Relaxed crystal structures

SrCa(CO3)2 (P21/m), relaxed in r2SCAN:
{"group": "P2_1/m", "cell": {"a": 7.85, "b": 5.149, "c": 6.418, "beta": 104.87}, "sites": [["Sr", "2e", 0.1353, 0.25, 0.2814], ["Ca", "2e", 0.6231, 0.25, 0.1977], ["C", "2e", 0.0955, 0.25, 0.749], ["C", "2e", 0.6263, 0.25, 0.7505], ["O", "2e", 0.9907, 0.25, 0.8719], ["O", "4f", 0.1452, 0.4652, 0.681], ["O", "2e", 0.6427, 0.25, 0.5605], ["O", "4f", 0.6203, 0.4656, 0.8533]]}

SrCa(CO3)2 (P21/c), relaxed in r2SCAN:
{"group": "P2_1/c", "cell": {"a": 8.393, "b": 5.083, "c": 6.56, "beta": 108.09}, "sites": [["Sr", "2a", 0, 0, 0], ["Ca", "2b", 0.5, 0, 0], ["C", "4e", 0.7389, 0.0037, 0.493], ["O", "4e", 0.734, 0.2567, 0.4947], ["O", "4e", 0.6169, 0.8706, 0.3682], ["O", "4e", 0.8684, 0.8847, 0.6165]]}

CaCO3 (C2/c), relaxed in r2SCAN:
{"group": "C2/c", "cell": {"a": 15.804, "b": 4.956, "c": 6.371, "beta": 96.16}, "sites": [["Ca", "4c", 0.25, 0.25, 0], ["Ca", "4e", 0, 0.7174, 0.25], ["C", "8f", 0.1271, 0.2263, 0.3713], ["O", "8f", 0.0647, 0.3517, 0.4402], ["O", "8f", 0.1251, 0.033, 0.8575], ["O", "8f", 0.1911, 0.3581, 0.3154]]}

SrCa(CO3)2 (P-1), relaxed in r2SCAN:
{"group": "P-1", "cell": {"a": 8.07, "b": 5.132, "c": 6.506, "alpha": 92.76, "beta": 72.44, "gamma": 90.13}, "sites": [["Sr", "2i", 0.7973, 0.242, 0.2214], ["Ca", "2i", 0.2889, 0.215, 0.2417], ["C", "2i", 0.5067, 0.2655, 0.745], ["C", "2i", 0.9891, 0.2873, 0.7477], ["O", "2i", 0.647, 0.1704, 0.6103], ["O", "2i", 0.1345, 0.3173, 0.6027], ["O", "2i", 0.4772, 0.5123, 0.764], ["O", "2i", 0.8993, 0.4881, 0.847], ["O", "2i", 0.3986, 0.1088, 0.8654], ["O", "2i", 0.9368, 0.0575, 0.808]]}

CaCO3 (P21/c), relaxed in r2SCAN:
{"group": "P2_1/c", "cell": {"a": 3.848, "b": 5.008, "c": 13.006, "beta": 106.66}, "sites": [["Ca", "4e", 0.3386, 0.1508, 0.1219], ["C", "4e", 0.255, 0.3358, 0.8759], ["O", "4e", 0.4246, 0.2874, 0.806], ["O", "4e", 0.1765, 0.5749, 0.8947], ["O", "4e", 0.1826, 0.1358, 0.9293]]}

CaCO3 (P21), relaxed in r2SCAN:
{"group": "P2_1", "cell": {"a": 3.944, "b": 4.957, "c": 6.348, "beta": 107.02}, "sites": [["Ca", "2a", 0.3216, 0.1508, 0.2309], ["C", "2a", 0.7402, 0.6668, 0.2543], ["O", "2a", 0.563, 0.724, 0.3882], ["O", "2a", 0.8278, 0.4232, 0.2289], ["O", "2a", 0.8086, 0.8585, 0.1339]]}

CaCO3 (P-1), relaxed in r2SCAN:
{"group": "P-1", "cell": {"a": 6.51, "b": 6.322, "c": 6.315, "alpha": 104.5, "beta": 104.92, "gamma": 95.25}, "sites": [["Ca", "2i", 0.2373, 0.6181, 0.7824], ["Ca", "2i", 0.7486, 0.9042, 0.6945], ["C", "2i", 0.2529, 0.1501, 0.8546], ["C", "2i", 0.7558, 0.3529, 0.6634], ["O", "2i", 0.1301, 0.9722, 0.8422], ["O", "2i", 0.2255, 0.232, 0.6854], ["O", "2i", 0.3987, 0.2451, 0.0442], ["O", "2i", 0.6272, 0.2136, 0.4806], ["O", "2i", 0.8473, 0.535, 0.6447], ["O", "2i", 0.7975, 0.3017, 0.8503]]}
